Relaxed crystal structures

Zr7C2 (P63/mmc), relaxed in r2SCAN:
{"group": "P6_3/mmc", "cell": {"a": 3.276, "c": 38.026}, "sites": [["Zr", "2a", 0, 0, 0], ["Zr", "4e", 0, 0, 0.211], ["Zr", "4f", "1/3", "2/3", 0.0727], ["Zr", "4f", "1/3", "2/3", 0.6409], ["C", "4e", 0, 0, 0.1063]]}

Zr7C2 (P63/mmc), relaxed in r2SCAN:
{"group": "P6_3/mmc", "cell": {"a": 3.308, "c": 37.011}, "sites": [["Zr", "4f", "1/3", "2/3", 0.0393], ["Zr", "4e", 0, 0, 0.1078], ["Zr", "4f", "2/3", "1/3", 0.1822], ["Zr", "2b", 0, 0, 0.25], ["C", "4f", "2/3", "1/3", 0.0732]]}

Zr7C2 (R3m), relaxed in r2SCAN:
{"group": "R3m", "cell": {"a": 6.616, "c": 111.445}, "sites": [["Zr", "3a", 0, 0, 0], ["Zr", "9b", 0.4944, 0.5056, -0.0006], ["Zr", "3a", "1/3", "2/3", 0.0225], ["Zr", "9b", 0.842, 0.158, 0.0233], ["Zr", "3a", "2/3", "1/3", 0.0491], ["Zr", "9b", 0.1584, 0.8416, 0.0485], ["Zr", "3a", 0, 0, 0.0717], ["Zr", "9b", 0.5083, 0.4917, 0.0723], ["Zr", "3a", "1/3", "2/3", 0.0982], ["Zr", "9b", 0.825, 0.175, 0.0975], ["Zr", "3a", "2/3", "1/3", 0.1207], ["Zr", "9b", 0.175, 0.825, 0.1213], ["Zr", "3a", 0, 0, 0.1472], ["Zr", "9b", 0.4916, 0.5084, 0.1465], ["Zr", "3a", "1/3", "2/3", 0.1697], ["Zr", "9b", 0.8418, 0.1582, 0.1705], ["Zr", "3a", "2/3", "1/3", 0.1956], ["Zr", "9b", 0.1641, 0.8359, 0.1948], ["Zr", "3a", "1/3", "2/3", 0.2175], ["Zr", "9b", 0.8333, 0.1667, 0.2178], ["Zr", "3a", "2/3", "1/3", 0.2407], ["Zr", "9b", 0.167, 0.833, 0.2405], ["Zr", "3a", "1/3", "2/3", 0.2634], ["Zr", "9b", 0.8336, 0.1664, 0.2634], ["Zr", "3a", "2/3", "1/3", 0.2862], ["Zr", "9b", 0.1673, 0.8327, 0.2862], ["Zr", "3a", "1/3", "2/3", 0.3091], ["Zr", "9b", 0.8326, 0.1674, 0.3086], ["C", "9b", 0.1669, 0.8331, 0.0115], ["C", "3a", 0, 0, 0.0359], ["C", "9b", 0.8334, 0.1666, 0.0604], ["C", "3a", "2/3", "1/3", 0.0849], ["C", "9b", 0.5, 0.5, 0.1094], ["C", "3a", "1/3", "2/3", 0.1339], ["C", "9b", 0.1665, 0.8335, 0.1584], ["C", "3a", 0, 0, 0.1829]]}

Zr7C2 (C2/m), relaxed in r2SCAN:
{"group": "C2/m", "cell": {"a": 10.961, "b": 3.325, "c": 9.707, "beta": 93.99}, "sites": [["Zr", "2a", 0, 0, 0], ["Zr", "4i", 0.2906, 0, 0.1339], ["Zr", "4i", 0.584, 0, 0.2776], ["Zr", "4i", 0.8492, 0, 0.4268], ["C", "4i", 0.2174, 0, 0.3546]]}

Zr7C2 (R-3m), no spin, relaxed in r2SCAN:
{"group": "R-3m", "cell": {"a": 3.301, "c": 55.775}, "sites": [["Zr", "3a", 0, 0, 0], ["Zr", "6c", "2/3", "1/3", 0.0455], ["Zr", "6c", "1/3", "2/3", 0.0951], ["Zr", "6c", 0, 0, 0.1407], ["C", "6c", "2/3", "1/3", 0.1181]]}

Zr7C2 (P3), relaxed in r2SCAN:
{"group": "P3", "cell": {"a": 8.74, "c": 5.351}, "sites": [["Zr", "1b", "1/3", "2/3", 0.25], ["Zr", "3d", 0.4732, 0.0971, 0.2456], ["Zr", "3d", 0.18, 0.2357, 0.2664], ["Zr", "1c", "2/3", "1/3", 0.7366], ["Zr", "3d", 0.5164, 0.902, 0.7726], ["Zr", "3d", 0.8071, 0.7656, 0.76], ["C", "3d", 0.1435, 0.4266, 0.0126], ["C", "1a", 0, 0, 0.517]]}

Zr7C2 (P-3m1), relaxed in r2SCAN:
{"group": "P-3m1", "cell": {"a": 3.313, "c": 110.588}, "sites": [["Zr", "2d", "2/3", "1/3", 0.0131], ["Zr", "2c", 0, 0, 0.0359], ["Zr", "2d", "1/3", "2/3", 0.062], ["Zr", "2d", "2/3", "1/3", 0.0848], ["Zr", "2c", 0, 0, 0.1109], ["Zr", "2d", "1/3", "2/3", 0.1337], ["Zr", "2d", "2/3", "1/3", 0.1598], ["Zr", "2c", 0, 0, 0.1826], ["Zr", "2d", "1/3", "2/3", 0.2088], ["Zr", "2d", "2/3", "1/3", 0.2316], ["Zr", "2c", 0, 0, 0.2577], ["Zr", "2d", "1/3", "2/3", 0.2806], ["Zr", "2d", "2/3", "1/3", 0.3055], ["Zr", "2d", "1/3", "2/3", 0.328], ["Zr", "2d", "2/3", "1/3", 0.351], ["Zr", "2d", "1/3", "2/3", 0.3739], ["Zr", "2d", "2/3", "1/3", 0.3969], ["Zr", "2d", "1/3", "2/3", 0.4198], ["Zr", "2d", "2/3", "1/3", 0.4427], ["Zr", "2d", "1/3", "2/3", 0.4656], ["Zr", "2d", "2/3", "1/3", 0.4885], ["C", "2d", "1/3", "2/3", 0.0245], ["C", "2c", 0, 0, 0.0734], ["C", "2d", "2/3", "1/3", 0.1223], ["C", "2d", "1/3", "2/3", 0.1712], ["C", "2c", 0, 0, 0.2202], ["C", "2d", "2/3", "1/3", 0.2691]]}

Zr2C (R-3m), no spin, relaxed in r2SCAN:
{"group": "R-3m", "cell": {"a": 3.339, "c": 16.161}, "sites": [["C", "3a", 0, 0, 0], ["Zr", "6c", 0, 0, 0.2559]]}
